Relaxed structures: Pm-3m CsPbF3(100) on I4/mmm Ca2ZnN2(001)

1 cell of CsPbF3(100) on 2 of Ca2ZnN2(001), with [001] along [1-10]; the film is strained by +5.0% and +5.0% in the plane and −1.6% along its normal. The learned potential PET-MAD placed the film on the substrate, for up to three pairs of terminations. DFT then relaxed up to 6 Å on each side of the interface, with the rest of the substrate held and the rest of the film rigid, and the same atoms of each slab alone.

The strained slab of Pm-3m CsPbF3(100) alone (4 Cs, 12 F and 4 Pb atoms), relaxed in r2SCAN+rVV10:
20
Lattice="3.5633 3.5633 0 -3.5633 3.5633 0 0 0 30.24" pbc="T T F"
Pb -0.254 3.322 6.926
F -1.793 4.875 7.375
F 1.766 5.334 7.371
F 0.107 3.317 9.074
Cs -0.221 6.888 9.177
Pb -0.155 3.316 11.503
F -1.937 5.097 11.503
F 1.627 5.097 11.503
F -0.155 3.316 13.865
Cs -0.155 6.879 13.865
Pb -0.155 3.316 16.227
F -1.937 5.097 16.227
F 1.627 5.097 16.227
F -0.155 3.316 18.588
Cs -0.155 6.879 18.588
Pb -0.166 3.315 21.073
F -1.912 5.072 21.084
F 1.599 5.084 21.082
Cs -0.156 6.881 23.029
F -0.167 3.331 23.346

The interface (16 Ca, 4 Cs, 12 F, 16 N, 4 Pb and 8 Zn atoms), relaxed in r2SCAN+rVV10:
60
Lattice="3.5633 3.5633 0 -3.5633 3.5633 0 0 0 56" pbc="T T F"
Ca 0.001 0.002 7.208
Ca 0.001 3.565 7.208
N -1.784 1.784 7.45
N 1.78 1.784 7.45
Zn -1.78 1.784 9.277
Zn 1.783 1.784 9.277
N -1.779 1.78 11.096
N -1.779 5.343 11.096
Ca -3.563 3.562 11.299
Ca 0 3.562 11.299
Ca -1.782 1.782 13.466
Ca 1.782 1.782 13.466
N 0 0 13.678
N 0 3.563 13.678
Zn 0 0 15.505
Zn 0 3.563 15.505
N 0 0 17.331
N 0 3.563 17.331
Ca -1.782 1.782 17.544
Ca 1.782 1.782 17.544
Ca 0 0 19.731
Ca 0 3.563 19.731
N -1.782 1.782 19.943
N 1.782 1.782 19.943
Zn -1.782 1.782 21.769
Zn 1.782 1.782 21.769
N -1.782 1.782 23.596
N 1.782 1.782 23.596
Ca 0 0 23.808
Ca 0 3.563 23.808
Ca -1.781 1.781 25.999
Ca -1.785 5.341 25.967
N 0 3.563 26.173
N -0.002 7.123 26.227
Zn 0.008 3.568 27.993
Zn -0.023 7.099 28.049
N -0.007 3.55 29.811
Ca -1.826 5.295 29.86
N -0.035 7.085 29.886
Ca -1.765 1.791 30.206
F -1.634 1.925 32.5
Cs -0.776 6.319 32.929
Pb -0.803 2.677 34.663
F -2.54 4.266 34.795
F 1.229 4.69 35.153
F -0.743 2.723 36.983
Cs -0.743 6.286 36.983
Pb -0.743 2.723 39.344
F -2.525 4.504 39.344
F 1.038 4.504 39.344
F -0.743 2.723 41.706
Cs -0.743 6.286 41.706
Pb -0.743 2.723 44.068
F -2.525 4.504 44.068
F 1.038 4.504 44.068
Cs -0.795 6.283 46.434
F -0.501 2.739 46.513
F -2.389 4.283 48.255
F 1.178 4.729 48.253
Pb -0.83 2.729 48.676

The strained slab of Pm-3m CsPbF3(100) alone (4 Cs, 12 F and 4 Pb atoms), relaxed in r2SCAN+rVV10:
20
Lattice="3.5633 3.5633 0 -3.5633 3.5633 0 0 0 30.24" pbc="T T F"
F -1.497 3.393 7.028
Cs -0.743 6.225 7.342
Pb -0.806 2.734 9.181
F 0.99 4.67 9.195
F -2.365 4.275 9.619
F -0.776 2.697 11.543
Cs -0.776 6.261 11.543
Pb -0.776 2.697 13.905
F -2.558 4.479 13.905
F 1.005 4.479 13.905
F -0.776 2.697 16.267
Cs -0.776 6.261 16.267
Pb -0.776 2.697 18.629
F -2.558 4.479 18.629
F 1.005 4.479 18.629
Cs -0.828 6.257 20.994
F -0.534 2.714 21.074
F -2.422 4.258 22.816
F 1.145 4.703 22.814
Pb -0.863 2.704 23.237
